Relaxed structures: CsK2AsO4

A uniaxial stress strained CsK2AsO4 along [110]. Positive strain is tensile. Indices refer to the conventional cell of the ordered crystal (I-42m). The atoms and the rest of the lattice relaxed, so that the only stress is the imposed one.

CsK2AsO4 (I-42m), relaxed in HSE06 (VASP):
{"group": "I-42m", "cell": {"a": 6.407, "c": 8.038}, "sites": [["As", "2b", 0, 0, 0.5], ["Cs", "2a", 0, 0, 0], ["K", "4d", 0, 0.5, 0.25], ["O", "8i", 0.155, 0.155, 0.3799]]}

CsK2AsO4 (I-42m), relaxed in PBEsol (VASP):
{"group": "I-42m", "cell": {"a": 6.387, "c": 7.857}, "sites": [["As", "2b", 0, 0, 0.5], ["Cs", "2a", 0, 0, 0], ["K", "4d", 0, 0.5, 0.25], ["O", "8i", 0.1576, 0.1576, 0.3762]]}

CsK2AsO4 (I-42m), relaxed in r2SCAN (VASP):
{"group": "I-42m", "cell": {"a": 6.407, "c": 7.883}, "sites": [["As", "2b", 0, 0, 0.5], ["Cs", "2a", 0, 0, 0], ["K", "4d", 0, 0.5, 0.25], ["O", "8i", 0.1559, 0.1559, 0.3777]]}

CsK2AsO4 (I-42m), -1% uniaxial strain along [110], relaxed in HSE06 (VASP):
{"group": "Fmm2", "cell": {"a": 8.969, "b": 9.116, "c": 8.068}, "sites": [["As", "4a", 0, 0, 0.4993], ["Cs", "4a", 0, 0, 0.0008], ["K", "8b", 0.25, 0.25, 0.2521], ["O", "8c", 0, 0.1543, 0.6185], ["O", "8d", 0.1564, 0, 0.3793]]}

CsK2AsO4 (I-42m), -1% uniaxial strain along [110], relaxed in PBEsol (VASP):
{"group": "Fmm2", "cell": {"a": 8.943, "b": 9.098, "c": 7.873}, "sites": [["As", "4a", 0, 0, 0.4992], ["Cs", "4a", 0, 0, 0.0005], ["K", "8b", 0.25, 0.25, 0.2526], ["O", "8c", 0, 0.1568, 0.6222], ["O", "8d", 0.1589, 0, 0.3753]]}

CsK2AsO4 (I-42m), -1% uniaxial strain along [110], relaxed in r2SCAN (VASP):
{"group": "Fmm2", "cell": {"a": 8.971, "b": 9.128, "c": 7.896}, "sites": [["As", "4a", 0, 0, 0.4992], ["Cs", "4a", 0, 0, 0.0003], ["K", "8b", 0.25, 0.25, 0.2527], ["O", "8c", 0, 0.155, 0.6209], ["O", "8d", 0.1571, 0, 0.3766]]}

CsK2AsO4 (I-42m), -0.5% uniaxial strain along [110], relaxed in HSE06 (VASP):
{"group": "Fmm2", "cell": {"a": 9.014, "b": 9.089, "c": 8.054}, "sites": [["As", "4a", 0, 0, 0.4997], ["Cs", "4a", 0, 0, 0.0003], ["K", "8b", 0.25, 0.25, 0.2511], ["O", "8c", 0, 0.1547, 0.6193], ["O", "8d", 0.1557, 0, 0.3796]]}

CsK2AsO4 (I-42m), -0.5% uniaxial strain along [110], relaxed in PBEsol (VASP):
{"group": "Fmm2", "cell": {"a": 8.988, "b": 9.066, "c": 7.865}, "sites": [["As", "4a", 0, 0, 0.4996], ["Cs", "4a", 0, 0, 0.0002], ["K", "8b", 0.25, 0.25, 0.2513], ["O", "8c", 0, 0.1572, 0.623], ["O", "8d", 0.1582, 0, 0.3758]]}

CsK2AsO4 (I-42m), -0.5% uniaxial strain along [110], relaxed in r2SCAN (VASP):
{"group": "Fmm2", "cell": {"a": 9.016, "b": 9.093, "c": 7.891}, "sites": [["As", "4a", 0, 0, 0.4996], ["Cs", "4a", 0, 0, 0.0003], ["K", "8b", 0.25, 0.25, 0.2514], ["O", "8c", 0, 0.1555, 0.6215], ["O", "8d", 0.1565, 0, 0.3772]]}

CsK2AsO4 (I-42m), +0.5% uniaxial strain along [110], relaxed in HSE06 (VASP):
{"group": "Fmm2", "cell": {"a": 9.035, "b": 9.105, "c": 8.026}, "sites": [["As", "4a", 0, 0, 0.4997], ["Cs", "4a", 0, 0, 0.0002], ["K", "8b", 0.25, 0.25, 0.251], ["O", "8c", 0, 0.1544, 0.6198], ["O", "8d", 0.1553, 0, 0.3792]]}

CsK2AsO4 (I-42m), +0.5% uniaxial strain along [110], relaxed in PBEsol (VASP):
{"group": "Fmm2", "cell": {"a": 9.001, "b": 9.078, "c": 7.849}, "sites": [["As", "4a", 0, 0, 0.4996], ["Cs", "4a", 0, 0, 0.0002], ["K", "8b", 0.25, 0.25, 0.2513], ["O", "8c", 0, 0.157, 0.6233], ["O", "8d", 0.158, 0, 0.3755]]}

CsK2AsO4 (I-42m), +0.5% uniaxial strain along [110], relaxed in r2SCAN (VASP):
{"group": "Fmm2", "cell": {"a": 9.027, "b": 9.107, "c": 7.876}, "sites": [["As", "4a", 0, 0, 0.4996], ["Cs", "4a", 0, 0, 0.0002], ["K", "8b", 0.25, 0.25, 0.2514], ["O", "8c", 0, 0.1553, 0.6218], ["O", "8d", 0.1563, 0, 0.3769]]}

CsK2AsO4 (I-42m), +1% uniaxial strain along [110], relaxed in HSE06 (VASP):
{"group": "Fmm2", "cell": {"a": 9.007, "b": 9.15, "c": 8.014}, "sites": [["As", "4a", 0, 0, 0.4994], ["Cs", "4a", 0, 0, 0.0004], ["K", "8b", 0.25, 0.25, 0.2521], ["O", "8c", 0, 0.1538, 0.6195], ["O", "8d", 0.1557, 0, 0.3785]]}

CsK2AsO4 (I-42m), +1% uniaxial strain along [110], relaxed in PBEsol (VASP):
{"group": "Fmm2", "cell": {"a": 8.968, "b": 9.124, "c": 7.84}, "sites": [["As", "4a", 0, 0, 0.4992], ["Cs", "4a", 0, 0, 0.0003], ["K", "8b", 0.25, 0.25, 0.2526], ["O", "8c", 0, 0.1563, 0.6228], ["O", "8d", 0.1585, 0, 0.3748]]}

CsK2AsO4 (I-42m), +1% uniaxial strain along [110], relaxed in r2SCAN (VASP):
{"group": "Fmm2", "cell": {"a": 8.994, "b": 9.152, "c": 7.868}, "sites": [["As", "4a", 0, 0, 0.4992], ["Cs", "4a", 0, 0, 0.0003], ["K", "8b", 0.25, 0.25, 0.2528], ["O", "8c", 0, 0.1547, 0.6213], ["O", "8d", 0.1568, 0, 0.3762]]}

CsK2AsO4 (I-42m), +1% uniaxial strain along [110], other dimensions held, relaxed in HSE06 (VASP):
{"group": "Fmm2", "cell": {"a": 9.059, "b": 9.15, "c": 8.041}, "sites": [["As", "4a", 0, 0, 0.4996], ["Cs", "4a", 0, 0, 0.0002], ["K", "8b", 0.25, 0.25, 0.2513], ["O", "8c", 0, 0.1537, 0.6196], ["O", "8d", 0.1549, 0, 0.3792]]}

CsK2AsO4 (I-42m), +1% uniaxial strain along [110], other dimensions held, relaxed in PBEsol (VASP):
{"group": "Fmm2", "cell": {"a": 9.033, "b": 9.124, "c": 7.857}, "sites": [["As", "4a", 0, 0, 0.4996], ["Cs", "4a", 0, 0, 0.0001], ["K", "8b", 0.25, 0.25, 0.2515], ["O", "8c", 0, 0.1562, 0.6234], ["O", "8d", 0.1574, 0, 0.3753]]}

CsK2AsO4 (I-42m), +1% uniaxial strain along [110], other dimensions held, relaxed in r2SCAN (VASP):
{"group": "Fmm2", "cell": {"a": 9.061, "b": 9.152, "c": 7.882}, "sites": [["As", "4a", 0, 0, 0.4995], ["Cs", "4a", 0, 0, 0.0001], ["K", "8b", 0.25, 0.25, 0.2516], ["O", "8c", 0, 0.1545, 0.6218], ["O", "8d", 0.1557, 0, 0.3768]]}
